Relaxed surfaces of Ba2MgIrO6 (R-3m)

Miller indices refer to the conventional cell with roughly a = 5.8 Å, c = 28.4 Å. A slab's termination, or an adsorbate's site, needn't be the most stable one. Unless it was free, the lattice is the bulk crystal's, which may come from another functional.

A (01-12) slab (16 Ba, 8 Ir, 8 Mg and 48 O atoms), relaxed in r2SCAN:
80
Lattice="5.7792 0 0 0 10.0612 0 0 0 34.0338" pbc="T T F"
O 0 9.167 8.162
Ba 2.89 9.257 8.231
O 1.567 4.158 8.826
O 4.213 4.158 8.826
O 2.89 6.709 8.849
Ba 0 6.487 8.89
Mg 2.89 2.508 9.152
O 1.439 1.15 9.393
O 4.34 1.15 9.393
Ir 2.89 5.029 9.857
Ir 0 9.996 9.878
O 1.387 8.735 10.427
O 4.392 8.735 10.427
Mg 2.89 7.491 10.909
O 2.89 3.395 10.982
O 1.546 5.861 11.013
O 4.233 5.861 11.013
Ba 0 3.38 11.06
O 0 0.629 11.698
Ba 2.89 0.729 11.987
Ba 0 7.613 12.67
O 2.89 7.749 12.86
Ba 2.89 4.897 13.405
O 1.335 2.511 13.527
O 4.444 2.511 13.527
O 0 4.984 13.597
Mg 0 0.834 13.716
O 1.515 9.668 14.197
O 4.264 9.668 14.197
Ir 0 3.355 14.641
Ir 2.89 8.387 14.672
O 1.514 7.114 15.127
O 4.265 7.114 15.127
Mg 0 5.875 15.564
O 0 1.73 15.696
O 1.336 4.192 15.761
O 4.443 4.192 15.761
Ba 2.89 1.795 15.867
O 2.89 9.024 16.485
Ba 0 9.178 16.674
Ba 2.89 5.964 17.359
O 0 6.118 17.548
Ba 0 3.286 18.166
O 1.553 0.889 18.272
O 4.226 0.889 18.272
O 2.89 3.351 18.337
Mg 2.89 9.267 18.469
O 1.376 8.027 18.906
O 4.403 8.027 18.906
Ir 2.89 1.726 19.391
Ir 0 6.755 19.361
O 1.374 5.474 19.836
O 4.405 5.474 19.836
Mg 2.89 4.247 20.317
O 2.89 0.096 20.436
O 1.555 2.57 20.506
O 4.225 2.57 20.506
Ba 0 0.184 20.628
O 0 7.393 21.173
Ba 2.89 7.529 21.362
Ba 0 4.352 22.046
O 2.89 4.452 22.335
Ba 2.89 1.701 22.974
O 1.344 9.282 23.02
O 4.435 9.282 23.02
O 0 1.686 23.051
Mg 0 7.652 23.123
O 1.502 6.407 23.606
O 4.277 6.407 23.606
Ir 0 0.052 24.175
Ir 2.89 5.147 24.155
O 1.45 3.931 24.641
O 4.329 3.931 24.641
Mg 0 2.573 24.882
Ba 2.89 8.655 25.143
O 1.323 0.923 25.207
O 4.456 0.923 25.207
O 0 8.433 25.184
Ba 0 5.885 25.802
O 2.89 5.976 25.871

A (11-20) slab (16 Ba, 8 Ir, 8 Mg and 48 O atoms), relaxed in r2SCAN:
80
Lattice="10.0098 0 0 3.3366 9.4918 0 0 0 27.2089" pbc="T T F"
O 7.49 3.519 8.019
O 5.856 5.973 8.019
O 0.773 1.234 8.165
O 12.573 8.258 8.165
Ir 6.673 4.746 9.165
Ir 0 0 9.323
O 5.161 3.515 9.263
Ba 9.819 3.497 9.324
Ba 3.528 5.995 9.324
O 8.185 5.977 9.263
O 8.338 0.999 9.431
Ba 3.158 1.396 9.445
Mg 6.784 2.162 9.406
Mg 6.563 7.329 9.406
Ba 10.188 8.095 9.445
O 5.009 8.493 9.431
O 5.749 1.065 10.644
O 7.483 3.607 10.644
O 5.864 5.885 10.644
O 7.597 8.427 10.644
O 2.417 3.597 10.692
O 10.929 5.894 10.692
O 0.737 1.138 10.789
O 12.61 8.354 10.789
Ir 5.005 0 12.073
O 3.397 1.091 12.101
O 10.132 3.587 12.13
Ba 5.039 3.714 12.133
Ir 1.668 4.746 12.065
Ba 8.307 5.778 12.133
O 3.214 5.905 12.13
O 9.95 8.401 12.101
Ba 8.384 1.356 12.198
Mg 1.636 2.074 12.24
Mg 11.711 7.418 12.24
Ba 4.962 8.136 12.198
O 5.793 1.123 13.419
O 2.446 3.579 13.406
O 10.9 5.913 13.406
O 7.553 8.368 13.419
O 0.788 1.124 13.79
O 7.451 3.579 13.802
O 5.895 5.913 13.802
O 12.558 8.368 13.79
Ba 3.379 1.356 15.01
Mg 6.641 2.074 14.969
Mg 6.706 7.418 14.969
Ba 9.967 8.136 15.01
Ir 0 0 15.136
O 8.402 1.091 15.108
O 5.127 3.587 15.079
Ba 10.044 3.714 15.076
Ir 6.673 4.746 15.144
Ba 3.302 5.778 15.076
O 8.219 5.905 15.079
O 4.945 8.401 15.108
O 5.742 1.138 16.419
O 7.605 8.354 16.419
O 7.422 3.597 16.517
O 5.925 5.895 16.517
O 0.744 1.065 16.565
O 2.478 3.607 16.565
O 10.869 5.885 16.565
O 12.602 8.427 16.565
O 3.333 0.999 17.778
Ba 8.163 1.396 17.764
Mg 1.779 2.162 17.802
Mg 11.567 7.329 17.802
Ba 5.183 8.096 17.764
O 10.014 8.493 17.778
Ir 5.005 0 17.886
Ba 4.814 3.497 17.884
O 10.166 3.516 17.945
O 3.18 5.976 17.945
Ba 8.533 5.995 17.884
Ir 1.668 4.746 18.044
O 5.778 1.233 19.043
O 7.568 8.259 19.043
O 2.485 3.519 19.19
O 10.861 5.973 19.19

A (02-27) slab (40 Ba, 20 Ir, 20 Mg and 120 O atoms), relaxed in r2SCAN with the first 80 atoms held:
200
Lattice="11.5583 0 0 2.8896 22.2881 0 0 0 26.9985" pbc="T T F"
Mg 5.779 0.012 12.029
Mg 11.558 0.012 12.029
O 2.89 12.945 12
O 8.669 12.945 12
O 1.334 1.701 12.163
O 4.445 1.701 12.163
O 7.114 1.701 12.163
O 10.224 1.701 12.163
O 5.779 9.945 12.161
O 11.558 9.945 12.161
Ba 5.779 12.946 12.15
Ba 11.558 12.946 12.15
Ba 5.779 6.902 12.349
Ba 11.558 6.902 12.349
O 4.409 21.021 12.271
O 7.149 21.021 12.271
O 10.188 21.021 12.271
O 12.928 21.021 12.271
Ba 2.89 10.141 12.383
Ba 8.669 10.141 12.383
Ir 5.779 19.666 12.366
Ir 11.558 19.666 12.366
O 4.409 18.311 12.461
O 7.149 18.311 12.461
O 10.188 18.311 12.461
O 12.928 18.311 12.461
Ba 2.89 4.097 12.583
Ba 8.669 4.097 12.583
O 2.89 7.099 12.572
O 8.669 7.099 12.572
O 4.224 15.342 12.57
O 7.334 15.342 12.57
O 10.003 15.342 12.57
O 13.113 15.342 12.57
O 5.779 4.098 12.733
O 11.558 4.098 12.733
Mg 2.89 17.031 12.704
Mg 8.669 17.031 12.704
Ir 5.779 2.294 13.432
Ir 11.558 2.294 13.432
O 5.779 0.49 14.132
O 11.558 0.49 14.132
Mg 5.779 9.845 14.16
Mg 11.558 9.845 14.16
Ba 2.89 0.491 14.282
Ba 8.669 0.491 14.282
O 4.445 11.534 14.294
O 7.114 11.534 14.294
O 10.224 11.534 14.294
O 12.893 11.534 14.294
O 5.779 19.777 14.293
O 11.558 19.777 14.293
O 1.52 8.566 14.403
O 4.26 8.566 14.403
O 7.299 8.566 14.403
O 10.039 8.566 14.403
Ir 2.89 7.21 14.498
Ir 8.669 7.21 14.498
Ba 5.779 16.735 14.481
Ba 11.558 16.735 14.481
Ba 2.89 19.974 14.515
Ba 8.669 19.974 14.515
O 1.52 5.855 14.593
O 4.26 5.855 14.593
O 7.299 5.855 14.593
O 10.039 5.855 14.593
O 1.334 2.887 14.701
O 4.445 2.887 14.701
O 7.114 2.887 14.701
O 10.224 2.887 14.701
Ba 2.89 13.93 14.714
Ba 8.669 13.93 14.714
O 2.89 16.932 14.703
O 8.669 16.932 14.703
Mg 5.779 4.576 14.836
Mg 11.558 4.576 14.836
O 5.779 13.931 14.864
O 11.558 13.931 14.864
Ir 5.779 12.127 15.564
Ir 11.558 12.127 15.564
O 1.478 4.39 7.984
O 4.321 4.386 7.993
O 7.257 4.39 7.984
O 10.101 4.386 7.993
O 5.779 9.39 8.346
O 11.559 9.39 8.346
Ba 2.895 9.369 8.418
Ba 8.674 9.369 8.418
Ba 5.786 6.609 8.54
Ba 11.565 6.609 8.54
O 2.896 6.715 8.486
O 8.675 6.715 8.486
Ir 2.897 4.77 9.038
Ir 8.676 4.77 9.038
O 2.894 3.029 9.849
O 8.674 3.029 9.849
Ba 5.784 3.061 10.018
Ba 11.563 3.061 10.018
O 1.451 11.053 10.039
O 4.339 11.058 10.034
O 7.23 11.053 10.039
O 10.119 11.058 10.034
Mg 2.893 12.459 10.039
Mg 8.672 12.459 10.039
O 4.221 14.143 10.065
O 7.341 14.142 10.062
O 10 14.143 10.065
O 13.12 14.142 10.062
O 8.658 22.227 10.061
O 14.437 22.227 10.061
Ir 5.782 9.769 10.206
Ir 11.562 9.769 10.206
Ba 2.898 0.326 10.35
Ba 8.677 0.326 10.35
O 1.591 5.406 10.433
O 4.2 5.41 10.436
O 7.37 5.406 10.433
O 9.979 5.41 10.436
O 1.384 8.394 10.412
O 4.4 8.397 10.413
O 7.163 8.394 10.412
O 10.179 8.397 10.413
O 5.777 19.525 10.445
O 11.556 19.525 10.445
Ba 2.891 19.608 10.403
Ba 8.67 19.608 10.403
Mg 2.893 7.033 10.58
Mg 8.672 7.033 10.58
Ba 5.781 16.454 10.598
Ba 11.56 16.454 10.598
O 2.89 16.62 10.605
O 8.67 16.62 10.605
Ir 2.89 14.785 11.242
Ir 8.67 14.785 11.242
O 5.783 10.266 16.237
O 11.562 10.266 16.237
Mg 5.773 19.749 16.247
Mg 11.553 19.749 16.247
Ba 2.896 10.499 16.269
Ba 8.675 10.499 16.269
Ba 2.85 4.079 16.486
Ba 8.63 4.079 16.486
O 2.932 7.498 16.531
Ba 5.812 7.466 16.471
O 8.711 7.498 16.531
Ba 11.591 7.466 16.471
O 4.278 18.437 16.475
O 10.057 18.437 16.475
O 7.285 18.454 16.482
O 13.064 18.454 16.482
O 4.415 21.35 16.484
O 7.101 21.376 16.484
O 10.194 21.35 16.484
O 12.88 21.376 16.484
Ir 2.887 17.081 16.664
Ir 8.666 17.081 16.664
O 5.642 4.448 16.776
O 11.421 4.448 16.776
O 4.451 12.736 16.777
O 7.104 12.74 16.778
O 10.23 12.736 16.777
O 12.884 12.74 16.778
Mg 5.776 14.396 16.84
Mg 11.555 14.396 16.84
O 4.325 15.784 16.835
O 7.217 15.797 16.828
O 10.104 15.784 16.835
O 12.996 15.797 16.828
Ba 5.739 1.416 16.922
Ba 11.518 1.416 16.922
O 2.84 1.474 17.027
O 8.619 1.474 17.027
Ir 5.751 21.935 17.804
Ir 11.53 21.935 17.804
Mg 2.957 6.744 18.286
Mg 8.736 6.744 18.286
O 1.373 5.875 18.448
O 7.152 5.875 18.448
O 5.769 20.083 18.431
O 11.548 20.083 18.431
Ba 2.867 20.254 18.419
Ba 8.647 20.254 18.419
Ba 5.771 17.427 18.454
Ba 11.55 17.427 18.454
O 2.891 17.461 18.531
O 8.67 17.461 18.531
Ir 5.739 4.574 18.625
Ir 11.518 4.574 18.625
O 4.623 6.115 18.771
O 10.402 6.115 18.771
O 1.228 3.219 18.87
O 7.007 3.219 18.87
O 4.262 3.384 18.853
O 10.041 3.384 18.853
O 1.534 0.274 18.984
O 4.179 0.31 18.98
O 7.313 0.274 18.984
O 9.958 0.31 18.98
Mg 2.842 2.014 19.04
Mg 8.621 2.014 19.04

A (02-21) slab (40 Ba, 20 Ir, 20 Mg and 120 O atoms), relaxed in r2SCAN with the first 100 atoms held:
200
Lattice="11.5583 0 0 -2.8896 19.0569 0 0 0 30.3677" pbc="T T F"
Mg 2.89 3.082 12.194
Mg 8.669 3.082 12.194
O 2.89 18.971 12.385
O 8.669 18.971 12.385
O -1.37 9.454 12.514
O 1.37 9.454 12.514
O 4.409 9.454 12.514
O 7.149 9.454 12.514
Ba 0 18.696 12.496
Ba 5.779 18.696 12.496
O 1.555 4.652 12.829
O 4.224 4.652 12.829
O 7.334 4.652 12.829
O 10.003 4.652 12.829
Ba 0 14.265 12.886
Ba 5.779 14.265 12.886
O 2.89 14.197 13.019
O 8.669 14.197 13.019
Ir 0 10.624 13.206
Ir 5.779 10.624 13.206
O 2.89 7.05 13.392
O 8.669 7.05 13.392
Ba 0 6.983 13.526
Ba 5.779 6.983 13.526
O -1.555 16.595 13.582
O 1.555 16.595 13.582
O 4.224 16.595 13.582
O 7.334 16.595 13.582
Ba 0 2.552 13.915
Ba 5.779 2.552 13.915
O -1.37 11.793 13.897
O 1.37 11.793 13.897
O 4.409 11.793 13.897
O 7.149 11.793 13.897
O 2.89 2.276 14.026
O 8.669 2.276 14.026
Mg 2.89 18.166 14.218
Mg 8.669 18.166 14.218
Ir 2.89 15.498 14.452
Ir 8.669 15.498 14.452
Mg 2.89 12.829 14.687
Mg 8.669 12.829 14.687
O 0 9.662 14.878
O 5.779 9.662 14.878
O 1.52 0.145 15.007
O 4.26 0.145 15.007
O 7.299 0.145 15.007
O 10.039 0.145 15.007
Ba 2.89 9.387 14.989
Ba 8.669 9.387 14.989
O -1.555 14.4 15.322
O 1.555 14.4 15.322
O 4.224 14.4 15.322
O 7.334 14.4 15.322
Ba 2.89 4.956 15.379
Ba 8.669 4.956 15.379
O 0 4.888 15.512
O 5.779 4.888 15.512
Ir 2.89 1.314 15.699
Ir 8.669 1.314 15.699
O 2.89 16.798 15.885
O 8.669 16.798 15.885
Ba 0 16.73 16.019
Ba 5.779 16.73 16.019
O 1.334 7.286 16.075
O 4.445 7.286 16.075
O 7.114 7.286 16.075
O 10.224 7.286 16.075
O 1.52 2.484 16.39
O 4.26 2.484 16.39
O 7.299 2.484 16.39
O 10.039 2.484 16.39
Ba 0 12.299 16.408
Ba 5.779 12.299 16.408
O 2.89 12.024 16.519
O 8.669 12.024 16.519
Mg 0 8.857 16.71
Mg 5.779 8.857 16.71
Ir 0 6.188 16.945
Ir 5.779 6.188 16.945
Mg 0 3.52 17.179
Mg 5.779 3.52 17.179
O 2.89 0.353 17.371
O 8.669 0.353 17.371
Ba 0 0.077 17.482
Ba 5.779 0.077 17.482
O 1.52 9.893 17.5
O 4.26 9.893 17.5
O 7.299 9.893 17.5
O 10.039 9.893 17.5
O 1.334 5.09 17.815
O 4.445 5.09 17.815
O 7.114 5.09 17.815
O 10.224 5.09 17.815
Ba 2.89 14.703 17.871
Ba 8.669 14.703 17.871
O 0 14.635 18.005
O 5.779 14.635 18.005
Ir 2.89 11.062 18.191
Ir 8.669 11.062 18.191
O -0.028 13.5 8.049
O 5.751 13.5 8.049
Ba 2.927 14.224 7.965
Ba 8.706 14.224 7.965
O -1.334 16.131 8.618
O 1.333 16.108 8.594
O 4.445 16.131 8.618
O 7.112 16.108 8.594
O -0.002 2.038 9.166
Ba 2.886 1.99 9.235
O 5.777 2.038 9.166
Ba 8.666 1.99 9.235
Ir 0.011 14.975 9.396
Ir 5.791 14.975 9.396
Mg -0.01 17.581 9.357
Mg 5.769 17.581 9.357
Mg 0.01 12.505 9.837
Mg 5.789 12.505 9.837
O -1.446 18.847 9.98
O 1.448 18.832 9.98
O 4.333 18.847 9.98
O 7.227 18.832 9.98
O 1.441 13.813 10.226
O 7.22 13.813 10.226
O -1.396 13.834 10.273
O 4.384 13.834 10.273
O 2.888 4.353 10.493
O 8.667 4.353 10.493
Ba -0.002 4.56 10.591
Ba 5.777 4.56 10.591
Ir -0.003 0.892 10.682
Ir 5.776 0.892 10.682
O 0.004 16.256 10.906
O 5.783 16.256 10.906
Ba 2.893 16.358 11.015
Ba 8.672 16.358 11.015
O 1.565 6.823 11.102
O 4.21 6.824 11.1
O 7.345 6.823 11.102
O 9.99 6.824 11.1
O 1.38 2.031 11.444
O 4.387 2.027 11.44
O 7.159 2.031 11.444
O 10.166 2.027 11.44
O 0.005 11.598 11.509
O 5.784 11.598 11.509
Ba 2.893 11.971 11.647
Ba 8.673 11.971 11.647
Ir 2.889 5.74 11.904
Ir 8.668 5.74 11.904
Mg 2.889 8.345 11.856
Mg 8.668 8.345 11.856
Ba 2.89 7.419 18.338
Ba 8.67 7.419 18.338
O 0 7.565 18.37
O 5.78 7.565 18.37
O -1.34 17.02 18.571
O 1.346 17.02 18.573
O 4.439 17.02 18.571
O 7.125 17.02 18.573
O -0.003 2.578 18.931
O 5.776 2.578 18.931
Ba 2.89 2.985 18.937
Ba 8.669 2.985 18.937
O -1.443 12.139 18.892
O 1.444 12.139 18.897
O 4.336 12.139 18.892
O 7.223 12.139 18.897
Mg 0.003 18.566 19.137
Mg 5.782 18.566 19.137
Mg 0 13.36 19.547
Mg 5.779 13.36 19.547
Ir 0.002 15.945 19.514
Ir 5.781 15.945 19.514
Ba 0.002 9.934 19.693
O 2.886 9.926 19.727
Ba 5.781 9.934 19.693
O 8.665 9.926 19.727
O 1.397 0.523 19.918
O 4.4 0.516 19.908
O 7.176 0.523 19.918
O 10.18 0.516 19.908
O -1.326 14.84 20.278
O 1.329 14.838 20.276
O 4.453 14.84 20.278
O 7.108 14.838 20.276
Ir 0.001 1.726 20.65
Ir 5.78 1.726 20.65
Ba 2.892 17.179 20.824
Ba 8.672 17.179 20.824
O 0.004 17.293 20.906
O 5.783 17.293 20.906
O 1.378 2.77 21.266
O 4.384 2.753 21.278
O 7.157 2.77 21.266
O 10.164 2.753 21.278
Ba 2.894 0.789 22.132
Ba 8.673 0.789 22.132
O -0.011 0.584 22.181
O 5.768 0.584 22.181
